Relaxed structures from a DFT study of a free-standing 0.71 nm thick (100) film of CoSi2 (Fm-3m); 5 atomic layers, both faces Si-terminated, with 7.1 O atoms/nm² adsorbed in an ordered layer on the top face

They can include metastable forms, forms that only their symmetry keeps from distorting, and reference structures, such as a clean host or a free molecule. Many lattices were held, and may come from another functional.

A film (2 Co, 1 O and 6 Si atoms), relaxed in PBEsol:
9
Lattice="3.757 0 0 0 3.757 0 0 0 20.3" pbc="T T F"
Si 1.825 0.066 7.283
Si 3.712 1.954 7.282
Co 1.832 1.946 8.63
Si 1.824 0.075 9.925
Si 3.703 1.956 9.925
Co 3.701 0.08 11.32
Si 1.829 0.151 12.577
Si 3.627 1.951 12.576
O 2.504 1.273 13.715

A film (2 Co, 1 O and 6 Si atoms), relaxed in r2SCAN:
9
Lattice="3.757 0 0 0 3.757 0 0 0 20.3" pbc="T T F"
Si 1.938 0.033 7.431
Si 0.042 1.929 7.431
Co 1.92 1.911 8.767
Si 1.931 0.041 10.064
Si 0.05 1.922 10.064
Co 0.056 0.047 11.457
Si 1.924 0.125 12.714
Si 0.134 1.915 12.714
O 1.222 1.213 13.855
